Relaxed structures: Na3WO3F3

In Na3WO3F3, a fraction x of the Na atoms was replaced by Li. Every composition used one cell of 10 atoms with 3 of these sites, and the atoms and the lattice relaxed.

Na3WO3F3 (R3), relaxed in PBEsol (Quantum ESPRESSO):
{"group": "R3", "cell": {"a": 5.631, "c": 14.694}, "sites": [["F", "9b", 0.0267, 0.751, 0.3791], ["Na", "3a", 0, 0, 0.0021], ["Na", "3a", 0, 0, 0.5061], ["Na", "3a", 0, 0, 0.7883], ["O", "9b", 0.0728, 0.3611, 0.8926], ["W", "3a", 0, 0, 0.2783]]}

Na3WO3F3 (R3), relaxed in r2SCANh (VASP):
{"group": "R3", "cell": {"a": 5.573, "c": 14.573}, "sites": [["F", "9b", 0.0259, 0.7481, 0.3798], ["Na", "3a", 0, 0, 0.0032], ["Na", "3a", 0, 0, 0.5038], ["Na", "3a", 0, 0, 0.7886], ["O", "9b", 0.0703, 0.3599, 0.8923], ["W", "3a", 0, 0, 0.2777]]}

Na2LiWO3F3 (R3), relaxed in PBEsol (Quantum ESPRESSO):
{"group": "R3", "cell": {"a": 5.347, "c": 15.181}, "sites": [["F", "9b", 0.0634, 0.6849, 0.0466], ["Li", "3a", 0, 0, 0.9836], ["Na", "3a", 0, 0, 0.5008], ["Na", "3a", 0, 0, 0.7856], ["O", "9b", 0.0577, 0.3464, 0.899], ["W", "3a", 0, 0, 0.283]]}

Na2LiWO3F3 (R3), relaxed in r2SCANh (VASP):
{"group": "R3", "cell": {"a": 5.301, "c": 15.041}, "sites": [["F", "9b", 0.0181, 0.7275, 0.6194], ["Li", "3a", 0, 0, 0.0155], ["Na", "3a", 0, 0, 0.2132], ["Na", "3a", 0, 0, 0.5011], ["O", "9b", 0.0129, 0.3882, 0.4348], ["W", "3a", 0, 0, 0.7177]]}

Na2LiWO3F3 (R3), relaxed in LDA (SIESTA):
{"group": "R3", "cell": {"a": 5.253, "c": 14.78}, "sites": [["F", "9b", 0.0213, 0.7298, 0.6187], ["Li", "3a", 0, 0, 0.0138], ["Na", "3a", 0, 0, 0.2156], ["Na", "3a", 0, 0, 0.5], ["O", "9b", 0.0081, 0.3866, 0.4358], ["W", "3a", 0, 0, 0.7177]]}

NaLi2WO3F3 (R3), relaxed in PBEsol (Quantum ESPRESSO):
{"group": "R3", "cell": {"a": 5.204, "c": 14.472}, "sites": [["F", "9b", 0.0738, 0.7043, 0.0499], ["Li", "3a", 0, 0, 0.5009], ["Li", "3a", 0, 0, 0.9901], ["Na", "3a", 0, 0, 0.7841], ["O", "9b", 0.0243, 0.3536, 0.895], ["W", "3a", 0, 0, 0.2799]]}

Li3WO3F3 (R3), relaxed in r2SCANh (VASP):
{"group": "R3", "cell": {"a": 5.036, "c": 13.857}, "sites": [["F", "9b", 0.0035, 0.7093, 0.386], ["Li", "3a", 0, 0, 0.4955], ["Li", "3a", 0, 0, 0.7922], ["Li", "3a", 0, 0, 0.9942], ["O", "9b", 0.0277, 0.3373, 0.8907], ["W", "3a", 0, 0, 0.2779]]}

Li3WO3F3 (R3), relaxed in LDA (SIESTA):
{"group": "R3", "cell": {"a": 4.995, "c": 13.601}, "sites": [["F", "9b", 0.0428, 0.6697, 0.2798], ["Li", "3a", 0, 0, 0.0055], ["Li", "3a", 0, 0, 0.2098], ["Li", "3a", 0, 0, 0.5032], ["O", "9b", 0.0256, 0.3335, 0.7768], ["W", "3a", 0, 0, 0.7218]]}
